Relaxed surfaces of MgZn4Se5 (I-4)

Miller indices refer to the conventional cell with roughly a = 9.0 Å, c = 5.7 Å. A slab's termination, or an adsorbate's site, needn't be the most stable one. Unless it was free, the lattice is the bulk crystal's, which may come from another functional.

A (210) slab (6 Mg, 30 Se and 24 Zn atoms), relaxed in r2SCAN:
60
Lattice="5.7258 0 0 0 20.2223 0 0 0 24.5501" pbc="T T F"
Se 4.366 8.202 7.026
Se 4.206 20.179 7.003
Se 4.383 3.951 7.051
Se 4.295 12.164 7.1
Se 4.318 16.169 7.111
Mg 3.177 6.075 7.624
Zn 3.193 1.996 7.698
Zn 3.195 10.149 7.731
Zn 3.184 14.17 7.746
Zn 3.177 18.164 7.735
Zn 5.621 4.04 9.14
Zn 5.615 8.124 9.108
Zn 5.639 12.116 9.125
Mg 5.635 20.214 9.117
Se 1.311 14.143 9.243
Zn 5.637 16.166 9.156
Se 1.388 2.079 9.279
Se 1.275 6.08 9.282
Se 1.351 10.119 9.273
Se 1.384 18.131 9.318
Se 4.157 8.079 11.132
Se 4.217 4.044 11.207
Se 4.287 12.075 11.227
Se 4.174 0.008 11.27
Zn 2.774 2.039 11.325
Zn 2.763 6.043 11.266
Zn 2.787 10.122 11.292
Se 4.277 16.233 11.251
Mg 2.781 14.152 11.353
Zn 2.79 18.194 11.357
Zn 5.653 4.051 13.193
Mg 5.644 8.093 13.197
Zn 5.637 20.205 13.225
Se 1.311 2.015 13.28
Se 1.414 6.012 13.299
Se 1.424 10.169 13.323
Zn 5.65 12.123 13.258
Zn 5.626 16.202 13.284
Se 1.354 18.201 13.343
Se 1.294 14.165 13.419
Se 4.247 4.114 15.232
Se 4.173 8.102 15.307
Se 4.213 12.126 15.277
Se 4.138 16.165 15.268
Se 4.251 20.166 15.271
Mg 2.772 2.03 15.433
Zn 2.774 6.078 15.394
Zn 2.776 10.128 15.425
Zn 2.752 14.12 15.442
Zn 2.758 18.205 15.41
Zn 0.314 4.08 16.815
Zn 0.321 8.075 16.804
Zn 0.332 12.096 16.819
Zn 0.33 0.026 16.852
Mg 0.314 16.169 16.926
Se 1.455 6.076 17.439
Se 1.432 10.081 17.45
Se 1.343 2.065 17.547
Se 1.504 14.043 17.524
Se 1.52 18.293 17.499

A (132) slab (6 Mg, 30 Se and 24 Zn atoms), relaxed in r2SCAN with the first 20 atoms held:
60
Lattice="7.0064 0 0 -2.3272 16.5173 0 0 0 24.5782" pbc="T T F"
Se 1.137 4.146 11.207
Se 5.81 0.868 11.348
Zn 5.831 3.327 11.278
Zn 1.153 6.599 11.292
Se 3.495 7.352 11.274
Mg 3.509 9.912 11.281
Se -1.084 10.765 11.297
Zn -1.145 13.218 11.263
Se 1.176 14.041 11.281
Zn 1.192 16.504 11.293
Se 4.647 14.058 13.23
Se 2.325 0.747 13.298
Mg 2.34 3.307 13.305
Se 4.753 4.16 13.32
Zn 4.692 6.613 13.286
Se 0.006 7.436 13.305
Zn 0.023 9.899 13.317
Zn 2.334 13.239 13.301
Zn 4.662 16.512 13.315
Se 2.313 10.78 13.372
Se 5.824 0.805 7.022
Se 1.211 3.966 7.073
Se 3.69 7.417 7.097
Se -1.06 10.689 7.111
Se 1.224 14.013 7.137
Mg 1.466 6.392 7.639
Zn 6.111 3.06 7.716
Zn 3.863 9.707 7.708
Zn -0.83 12.97 7.744
Zn 1.472 16.311 7.728
Mg 6.959 0.024 9.174
Zn 2.303 3.333 9.15
Zn 4.652 6.632 9.193
Zn -0.029 9.947 9.194
Se 2.301 10.763 9.193
Zn 2.284 13.23 9.189
Se 2.365 0.869 9.312
Se 4.639 4.154 9.273
Se -0.044 7.485 9.334
Se 4.639 13.982 9.274
Se 3.462 7.472 15.246
Se 5.807 0.852 15.294
Se -1.189 10.68 15.312
Se 1.216 14.091 15.308
Zn 3.473 0.034 15.389
Zn 5.81 3.319 15.426
Se 1.119 4.18 15.389
Zn 1.137 6.662 15.399
Zn 3.46 9.934 15.408
Mg -1.196 13.242 15.408
Zn 0.372 9.699 16.85
Zn 2.629 3.049 16.874
Mg 4.978 6.397 16.95
Zn 2.678 13.018 16.871
Zn -2.051 16.306 16.855
Se 2.376 0.753 17.444
Se 4.725 3.968 17.504
Se 0.192 7.427 17.506
Se 2.432 10.721 17.475
Se 4.698 14.051 17.563

A (310) slab (8 Mg, 40 Se and 32 Zn atoms), relaxed in r2SCAN with the first 30 atoms held:
80
Lattice="11.4516 0 0 2.8629 14.2993 0 0 0 25.7595" pbc="T T F"
Se 1.373 2.557 10.82
Se 7.099 2.557 10.82
Zn 5.72 0.549 11.16
Zn 11.446 0.549 11.16
Se 4.294 12.869 11.45
Se 10.02 12.869 11.45
Zn 2.857 10.891 11.74
Zn 8.583 10.891 11.74
Se 4.236 8.882 12.079
Se 9.962 8.882 12.079
Zn 2.869 6.86 12.331
Zn 8.595 6.86 12.331
Se 4.352 4.919 12.577
Se 10.078 4.919 12.577
Mg 2.863 2.86 12.88
Mg 8.589 2.86 12.88
Se 4.352 0.8 13.182
Se 10.078 0.8 13.182
Zn 5.732 13.159 13.429
Zn 11.458 13.159 13.429
Se 7.099 11.137 13.68
Se 12.825 11.137 13.68
Zn 5.72 9.128 14.02
Zn 11.446 9.128 14.02
Se 1.431 7.15 14.31
Se 7.157 7.15 14.31
Zn 5.72 5.171 14.6
Zn 11.446 5.171 14.6
Se 1.373 3.162 14.939
Se 7.099 3.162 14.939
Se 10.553 12.293 7.24
Se 4.224 12.19 7.363
Se 4.521 8.065 7.848
Se 10.097 8.289 7.812
Mg 13.188 12.479 7.833
Zn 9.253 10.493 8.185
Zn 3.503 10.115 8.256
Se 10.154 4.386 8.431
Se 4.411 4.222 8.465
Zn 3.311 6.289 8.832
Zn 8.992 6.446 8.796
Se 4.386 0.264 9.103
Se 10.003 0.435 9.149
Zn 8.927 2.592 9.293
Zn 5.642 12.74 9.337
Zn 10.93 13.252 9.336
Zn 3.282 2.327 9.351
Se 7.292 10.753 9.63
Se 13.026 10.604 9.692
Mg 11.459 8.604 9.944
Mg 5.828 8.643 9.98
Se 1.473 6.53 10.34
Se 7.194 6.515 10.371
Zn 5.674 4.558 10.509
Zn 11.444 4.574 10.51
Zn 11.445 1.153 15.243
Zn 5.674 1.155 15.256
Se 4.345 13.494 15.406
Se 10.05 13.499 15.403
Mg 2.979 11.365 15.774
Mg 8.59 11.42 15.818
Se 4.436 9.253 16.136
Se 10.157 9.413 16.065
Zn 3.283 3.343 16.422
Zn 8.084 6.824 16.42
Zn 2.783 7.253 16.426
Zn 8.927 3.184 16.457
Se 10.008 5.326 16.607
Se 4.379 5.418 16.658
Zn 11.891 13.668 16.911
Zn 6.146 13.641 16.977
Se 4.396 1.424 17.302
Se 10.173 1.413 17.322
Zn 12.099 9.875 17.493
Zn 6.391 9.563 17.582
Se 7.236 11.769 17.945
Se 13.116 11.92 17.91
Mg 10.322 7.553 17.951
Se 12.817 7.809 18.4
Se 7.69 7.757 18.526
